Relaxed structures from a DFT study of MoO(NH2) adsorbed on Mo/N-terminated β-Mo2N(001)

They can include metastable forms and reference structures, such as a clean host or a free molecule. Learned potentials proposed many of the starting structures, and made any amorphous part.

A slab (H2Mo73N37O), relaxed in rev-vdW-DF2 with the first 72 atoms held:
113
Lattice="12.0037 0 0 -3.0009 9.0027 0 0 0 25" pbc="T T F"
Mo 1.511 1.5 6
Mo 7.512 1.5 6
Mo -1.49 4.501 6
Mo 4.511 4.501 6
Mo 1.51 7.502 6
Mo 7.512 7.502 6
N 0.01 0 6.094
N 6.012 0 6.094
N 3.011 3.001 6.094
N 9.013 3.001 6.094
N 0.01 6.002 6.094
N 6.012 6.002 6.094
Mo 4.511 1.5 6.188
Mo 10.513 1.5 6.188
Mo 1.511 4.501 6.188
Mo 7.512 4.501 6.188
Mo -1.49 7.502 6.188
Mo 4.511 7.502 6.188
Mo 3.011 0 7.997
Mo 9.013 0 7.997
Mo 0.01 3.001 7.997
Mo 6.012 3.001 7.997
Mo 3.011 6.002 7.997
Mo 9.013 6.002 7.997
N 1.511 1.5 8.091
N 7.512 1.5 8.091
N -1.49 4.501 8.091
N 4.511 4.501 8.091
N 1.51 7.502 8.091
N 7.512 7.502 8.091
Mo 0.01 0 8.185
Mo 6.012 0 8.185
Mo 3.011 3.001 8.185
Mo 9.013 3.001 8.185
Mo 0.01 6.002 8.185
Mo 6.012 6.002 8.185
Mo 4.511 1.5 9.993
Mo 10.513 1.5 9.993
Mo 1.511 4.501 9.993
Mo 7.512 4.501 9.993
Mo -1.49 7.502 9.993
Mo 4.511 7.502 9.993
N 3.011 0 10.088
N 9.013 0 10.088
N 0.01 3.001 10.088
N 6.012 3.001 10.088
N 3.011 6.002 10.088
N 9.013 6.002 10.088
Mo 1.511 1.5 10.182
Mo 7.512 1.5 10.182
Mo -1.49 4.501 10.182
Mo 4.511 4.501 10.182
Mo 1.51 7.502 10.182
Mo 7.512 7.502 10.182
Mo 0.01 0 11.99
Mo 6.012 0 11.99
Mo 3.011 3.001 11.99
Mo 9.013 3.001 11.99
Mo 0.01 6.002 11.99
Mo 6.012 6.002 11.99
N 4.511 1.5 12.084
N 10.513 1.5 12.084
N 1.511 4.501 12.084
N 7.512 4.501 12.084
N -1.49 7.502 12.084
N 4.511 7.502 12.084
Mo 3.011 0 12.178
Mo 9.013 0 12.178
Mo 0.01 3.001 12.178
Mo 6.012 3.001 12.178
Mo 3.011 6.002 12.178
Mo 9.013 6.002 12.178
N 0.006 0.001 14.049
N -0.006 6.02 14.046
Mo 1.506 1.526 14.131
N 2.997 3.01 14.054
N 9.01 2.995 14.055
Mo -1.504 4.513 14.15
N 6.022 5.976 14.051
Mo 1.534 7.504 14.133
Mo 7.524 7.492 14.149
N 3.024 8.992 14.054
Mo 4.504 1.493 14.239
Mo 7.512 1.476 14.164
Mo 1.51 4.52 14.25
Mo 4.493 4.491 14.163
Mo 4.508 7.48 14.249
Mo 10.511 1.498 14.256
Mo 7.561 4.538 14.257
Mo -1.544 7.46 14.25
Mo 11.976 0.004 16.043
Mo 0.011 3.001 15.976
Mo 9.07 3.014 16.049
Mo 0.021 5.964 16.035
Mo 3.011 6.007 15.986
Mo 9.01 5.999 15.982
Mo 6.013 6.059 16.04
Mo 6.014 9.001 15.988
Mo 5.919 0.097 16.117
Mo 3.119 2.917 16.116
Mo 6.026 3.006 16.054
Mo -0.01 8.993 16.054
N 1.452 1.531 16.259
N 7.591 1.491 16.288
N -1.487 4.522 16.344
N 4.52 4.569 16.293
N 1.523 7.455 16.265
N 7.528 7.498 16.344
Mo 4.478 1.47 17.807
O 3.193 0.19 18.062
N 5.941 2.925 18.243
H 6.839 2.649 18.656
H 5.671 3.827 18.652

A slab (H2Mo73N37O), relaxed in rev-vdW-DF2 with the first 72 atoms held:
113
Lattice="12.0037 0 0 -3.0009 9.0027 0 0 0 25" pbc="T T F"
Mo 1.511 1.5 6
Mo 7.512 1.5 6
Mo -1.49 4.501 6
Mo 4.511 4.501 6
Mo 1.51 7.502 6
Mo 7.512 7.502 6
N 0.01 0 6.094
N 6.012 0 6.094
N 3.011 3.001 6.094
N 9.013 3.001 6.094
N 0.01 6.002 6.094
N 6.012 6.002 6.094
Mo 4.511 1.5 6.188
Mo 10.513 1.5 6.188
Mo 1.511 4.501 6.188
Mo 7.512 4.501 6.188
Mo -1.49 7.502 6.188
Mo 4.511 7.502 6.188
Mo 3.011 0 7.997
Mo 9.013 0 7.997
Mo 0.01 3.001 7.997
Mo 6.012 3.001 7.997
Mo 3.011 6.002 7.997
Mo 9.013 6.002 7.997
N 1.511 1.5 8.091
N 7.512 1.5 8.091
N -1.49 4.501 8.091
N 4.511 4.501 8.091
N 1.51 7.502 8.091
N 7.512 7.502 8.091
Mo 0.01 0 8.185
Mo 6.012 0 8.185
Mo 3.011 3.001 8.185
Mo 9.013 3.001 8.185
Mo 0.01 6.002 8.185
Mo 6.012 6.002 8.185
Mo 4.511 1.5 9.993
Mo 10.513 1.5 9.993
Mo 1.511 4.501 9.993
Mo 7.512 4.501 9.993
Mo -1.49 7.502 9.993
Mo 4.511 7.502 9.993
N 3.011 0 10.088
N 9.013 0 10.088
N 0.01 3.001 10.088
N 6.012 3.001 10.088
N 3.011 6.002 10.088
N 9.013 6.002 10.088
Mo 1.511 1.5 10.182
Mo 7.512 1.5 10.182
Mo -1.49 4.501 10.182
Mo 4.511 4.501 10.182
Mo 1.51 7.502 10.182
Mo 7.512 7.502 10.182
Mo 0.01 0 11.99
Mo 6.012 0 11.99
Mo 3.011 3.001 11.99
Mo 9.013 3.001 11.99
Mo 0.01 6.002 11.99
Mo 6.012 6.002 11.99
N 4.511 1.5 12.084
N 10.513 1.5 12.084
N 1.511 4.501 12.084
N 7.512 4.501 12.084
N -1.49 7.502 12.084
N 4.511 7.502 12.084
Mo 3.011 0 12.178
Mo 9.013 0 12.178
Mo 0.01 3.001 12.178
Mo 6.012 3.001 12.178
Mo 3.011 6.002 12.178
Mo 9.013 6.002 12.178
N 9.007 3.008 14.019
N 0.024 5.992 14.05
N -2.99 8.999 14.021
N 6.012 0.001 14.054
Mo 7.526 1.515 14.122
N 3.009 2.997 14.059
Mo -1.492 4.477 14.118
N 6.001 6.016 14.056
Mo 1.488 1.486 14.156
Mo 1.558 4.535 14.241
Mo 4.501 4.508 14.167
Mo 1.527 7.489 14.16
Mo 4.468 7.462 14.242
Mo 7.518 7.534 14.163
Mo 4.511 1.499 14.264
Mo 10.509 1.502 14.252
Mo 7.509 4.518 14.251
Mo -1.486 7.484 14.256
Mo 5.996 2.999 15.973
Mo 0.015 6.025 16.044
Mo 3.018 5.996 15.99
Mo 6.012 5.974 16.049
Mo 9.024 5.993 15.97
Mo 0.04 8.993 15.975
Mo 11.996 0.011 16.134
Mo 9.12 0.107 16.117
Mo -0.091 2.883 16.117
Mo 3.039 3.006 16.057
Mo 9.011 3.003 16.136
Mo 2.988 8.989 16.051
N 7.458 1.497 16.243
N -1.465 4.537 16.249
N 1.589 1.476 16.274
N 7.514 7.434 16.293
N 4.507 4.509 16.359
N 1.529 7.478 16.352
Mo 10.484 1.533 17.874
O 9.21 2.819 18.156
N 11.945 0.066 18.325
H 0.832 0.348 18.749
H 8.66 8.182 18.756
